Relaxed surfaces of ScNiAs (Pnma)

Miller indices refer to the conventional cell with roughly a = 6.5 Å, b = 3.9 Å, c = 7.3 Å. A slab's termination, or an adsorbate's site, needn't be the most stable one. Unless it was free, the lattice is the bulk crystal's, which may come from another functional.

A (210) slab with N added as an adsorbate (12 As, 1 N, 12 Ni and 12 Sc atoms, net moment 0.7 μB), relaxed in RPBE with the first 18 atoms held:
37
Lattice="7.3584 0 0 0 10.2363 0 0 0 21.3175" pbc="T T F"
As 4.606 0.436 6.129
As 6.431 5.554 6.129
Sc 5.907 2.865 6.47
Sc 5.131 7.983 6.47
Ni 6.835 0.039 7.123
Ni 4.202 5.157 7.123
As 0.926 1.887 7.24
Ni 3.285 2.173 7.223
As 2.753 7.005 7.24
Ni 0.394 7.291 7.223
Sc 1.424 4.596 7.387
Sc 2.255 9.714 7.387
As 4.542 3.428 8.78
As 6.496 8.546 8.78
Sc 5.093 0.699 8.989
Sc 5.944 5.817 8.989
Ni 6.933 2.768 9.151
Ni 4.105 7.886 9.151
Ni 0.456 0.201 9.59
Ni 3.224 5.286 9.594
Sc 2.277 2.319 9.869
Sc 1.409 7.41 9.873
As 0.877 4.701 10.014
As 2.811 9.826 10.026
As 6.471 1.118 11.412
As 4.407 6.33 11.396
Sc 5.892 8.663 11.426
Ni 4.12 0.793 11.601
Ni 6.801 5.997 11.627
Sc 5.321 3.672 11.77
Ni 3.107 8.228 11.759
Ni 0.59 2.865 11.912
Sc 1.461 0.159 12.355
As 2.858 2.51 12.712
N 7.092 4.4 12.678
Sc 1.701 5.115 12.673
As 0.873 7.763 12.691

A (210) slab with N added as an adsorbate (12 As, 1 N, 12 Ni and 12 Sc atoms), relaxed in RPBE with the first 18 atoms held:
37
Lattice="7.3584 0 0 0 10.2363 0 0 0 21.3175" pbc="T T F"
As 4.606 0.436 6.129
As 6.431 5.554 6.129
Sc 5.907 2.865 6.47
Sc 5.131 7.983 6.47
Ni 6.835 0.039 7.123
Ni 4.202 5.157 7.123
As 0.926 1.887 7.24
Ni 3.285 2.173 7.223
As 2.753 7.005 7.24
Ni 0.394 7.291 7.223
Sc 1.424 4.596 7.387
Sc 2.255 9.714 7.387
As 4.542 3.428 8.78
As 6.496 8.546 8.78
Sc 5.093 0.699 8.989
Sc 5.944 5.817 8.989
Ni 6.933 2.768 9.151
Ni 4.105 7.886 9.151
Ni 0.466 0.146 9.635
Ni 3.273 5.345 9.643
Sc 1.426 7.416 9.82
Sc 2.258 2.289 9.856
As 0.891 4.703 10.02
As 2.824 9.806 10.085
As 6.486 1.307 11.321
Sc 5.099 3.609 11.445
As 4.628 6.311 11.519
Ni 4.117 0.901 11.572
Ni 6.992 5.945 11.577
Ni 3.093 8.091 11.725
Sc 6.017 8.771 11.656
Ni 0.578 3.108 11.76
Sc 1.359 0.158 12.444
Sc 2.299 5.219 12.352
As 2.799 2.589 12.713
As 1.005 7.494 12.789
N 0.004 9.054 13.144

A (210) slab with N added as an adsorbate (12 As, 1 N, 12 Ni and 12 Sc atoms), relaxed in RPBE with the first 18 atoms held:
37
Lattice="7.3584 0 0 0 10.2363 0 0 0 21.3175" pbc="T T F"
As 4.606 0.436 6.129
As 6.431 5.554 6.129
Sc 5.907 2.865 6.47
Sc 5.131 7.983 6.47
Ni 6.835 0.039 7.123
Ni 4.202 5.157 7.123
As 0.926 1.887 7.24
Ni 3.285 2.173 7.223
As 2.753 7.005 7.24
Ni 0.394 7.291 7.223
Sc 1.424 4.596 7.387
Sc 2.255 9.714 7.387
As 4.542 3.428 8.78
As 6.496 8.546 8.78
Sc 5.093 0.699 8.989
Sc 5.944 5.817 8.989
Ni 6.933 2.768 9.151
Ni 4.105 7.886 9.151
Ni 0.43 0.261 9.604
Ni 3.269 5.353 9.67
Sc 2.26 2.275 9.854
As 2.836 9.78 10.044
As 0.881 4.701 10.077
Sc 1.337 7.485 10.078
Sc 5.115 3.468 11.435
Sc 5.884 8.673 11.4
Ni 4.092 0.818 11.575
As 6.459 1.096 11.576
Ni 6.998 6.027 11.581
As 4.652 6.126 11.581
Ni 0.539 2.941 11.702
Ni 3.31 8.024 11.669
N 0.282 7.911 11.981
Sc 1.396 10.109 12.334
Sc 2.302 5.097 12.388
As 2.747 2.441 12.703
As 1.671 7.63 13.346

A (210) slab with N added as an adsorbate (12 As, 1 N, 12 Ni and 12 Sc atoms), relaxed in RPBE with the first 18 atoms held:
37
Lattice="7.3584 0 0 0 10.2363 0 0 0 21.3175" pbc="T T F"
As 4.606 0.436 6.129
As 6.431 5.554 6.129
Sc 5.907 2.865 6.47
Sc 5.131 7.983 6.47
Ni 6.835 0.039 7.123
Ni 4.202 5.157 7.123
As 0.926 1.887 7.24
Ni 3.285 2.173 7.223
As 2.753 7.005 7.24
Ni 0.394 7.291 7.223
Sc 1.424 4.596 7.387
Sc 2.255 9.714 7.387
As 4.542 3.428 8.78
As 6.496 8.546 8.78
Sc 5.093 0.699 8.989
Sc 5.944 5.817 8.989
Ni 6.933 2.768 9.151
Ni 4.105 7.886 9.151
Ni 3.248 5.34 9.638
Ni 0.422 0.211 9.666
Sc 2.259 2.299 9.83
Sc 1.407 7.403 9.825
As 2.808 9.805 10.027
As 0.866 4.704 10.062
Sc 5.098 3.528 11.436
Sc 5.881 8.671 11.408
As 4.601 6.248 11.516
Ni 4.089 0.801 11.579
As 6.437 1.115 11.558
Ni 0.538 2.943 11.685
Ni 3.13 8.092 11.694
Ni 6.924 5.823 11.789
Sc 1.457 0.197 12.36
Sc 2.212 5.205 12.467
As 2.784 2.513 12.702
As 0.973 7.813 12.712
N 0.642 6.08 13.357

A (210) slab with N added as an adsorbate (12 As, 1 N, 12 Ni and 12 Sc atoms), relaxed in RPBE with the first 18 atoms held:
37
Lattice="7.3584 0 0 0 10.2363 0 0 0 21.3175" pbc="T T F"
As 4.606 0.436 6.129
As 6.431 5.554 6.129
Sc 5.907 2.865 6.47
Sc 5.131 7.983 6.47
Ni 6.835 0.039 7.123
Ni 4.202 5.157 7.123
As 0.926 1.887 7.24
Ni 3.285 2.173 7.223
As 2.753 7.005 7.24
Ni 0.394 7.291 7.223
Sc 1.424 4.596 7.387
Sc 2.255 9.714 7.387
As 4.542 3.428 8.78
As 6.496 8.546 8.78
Sc 5.093 0.699 8.989
Sc 5.944 5.817 8.989
Ni 6.933 2.768 9.151
Ni 4.105 7.886 9.151
Ni 0.557 0.215 9.435
Ni 3.257 5.345 9.661
Sc 1.401 7.433 9.81
Sc 2.236 2.333 9.867
As 0.886 4.745 10.028
As 2.778 9.794 10.036
N 5.36 0.396 11.178
As 6.967 1.406 11.253
Sc 5.919 8.701 11.393
Sc 5.056 3.569 11.481
As 4.615 6.261 11.548
Ni 3.769 1.134 11.628
Ni 6.97 5.922 11.649
Ni 3.08 8.034 11.661
Ni 0.531 3.386 11.92
Sc 2.241 5.376 12.416
Sc 1.576 0.124 12.455
As 0.866 7.732 12.717
As 2.666 2.733 12.896

A (210) slab (12 As, 12 Ni and 12 Sc atoms), relaxed in RPBE with the first 18 atoms held:
36
Lattice="7.3584 0 0 0 10.2363 0 0 0 21.3175" pbc="T T F"
As 4.606 0.436 6.129
As 6.431 5.554 6.129
Sc 5.907 2.865 6.47
Sc 5.131 7.983 6.47
Ni 6.835 0.039 7.123
Ni 4.202 5.157 7.123
As 0.926 1.887 7.24
Ni 3.285 2.173 7.223
As 2.753 7.005 7.24
Ni 0.394 7.291 7.223
Sc 1.424 4.596 7.387
Sc 2.255 9.714 7.387
As 4.542 3.428 8.78
As 6.496 8.546 8.78
Sc 5.093 0.699 8.989
Sc 5.944 5.817 8.989
Ni 6.933 2.768 9.151
Ni 4.105 7.886 9.151
Ni 0.425 0.223 9.672
Ni 3.256 5.339 9.672
Sc 2.264 2.296 9.831
Sc 1.415 7.411 9.826
As 0.865 4.685 10.038
As 2.814 9.803 10.04
Sc 5.098 3.515 11.433
Sc 5.938 8.634 11.432
Ni 4.071 0.819 11.596
As 6.429 1.108 11.579
Ni 6.968 5.936 11.596
As 4.61 6.225 11.58
Ni 0.519 2.959 11.696
Ni 3.156 8.07 11.69
Sc 1.449 0.131 12.348
Sc 2.231 5.247 12.349
As 2.749 2.556 12.691
As 0.931 7.677 12.686
